Orthorhombic CoMo11 from first principles

CoMo11 was modelled from WMo11 (Immm; itself a constructed crystal) by replacing W by Co.

Structure relaxed by r2SCAN in the program VASP. Relaxed separately: PBEsol (VASP) and the machine-learned potential MACE-MPA-0.

Computing times, on virtual CPUs of a shared Intel Xeon server
Method | k-points | One run
r2SCAN (VASP) | 7×7×7 | not given
r2SCAN (GPAW) | 7×7×7 | 45 min on 8 CPUs
PBEsol (VASP) | 7×7×7 | not given
MACE-MPA-0 | n/a | under 1 s on 1 CPU
One run is the wall time to compute the 12-atom cell from scratch, at fixed geometry with those k-points, plus any analysis of its bands, orbitals and charges, which differs between methods.

r2SCAN tends to overstate a metal's moments. The density of states is a broadened average over interpolated bands, and can be 20% or more from the value at the Fermi level itself. The spins were started parallel, and another order may lie lower.

Property | r2SCAN | PBEsol | MACE-MPA-0
Formation energy (eV/atom) | 0.065 | 0.072 | 0.068
Spin moment per atom (μB) | 0.21 | 0.15 | n/a
Volume per atom (Å³) | 15.39 | 15.00 | 15.35
Bulk modulus (GPa) | n/a | n/a | 280
Density of states within 0.4 eV of E_F (states/eV per atom) | 0.68 | 0.84 | n/a

It has no band gap in r2SCAN, and the states at the Fermi level are mainly Mo d.

At 0 K, MACE-MPA-0 finds no imaginary vibration in a supercell of 48 atoms. In r2SCAN it is unstable against its elements.

data_CoMo11
_symmetry_space_group_name_H-M 'Immm'
_symmetry_Int_Tables_number 71
_cell_length_a 4.427
_cell_length_b 6.279
_cell_length_c 13.285
_cell_angle_alpha 90
_cell_angle_beta 90
_cell_angle_gamma 90
loop_
_atom_site_label
_atom_site_fract_x
_atom_site_fract_y
_atom_site_fract_z
Mo1 0 0.5 0
Mo2 0 0.2489 0.5
Mo3 0 0 0.3324
Mo4 0.5 0 0.1624
Mo5 0 0.25 0.1665
Co1 0 0 0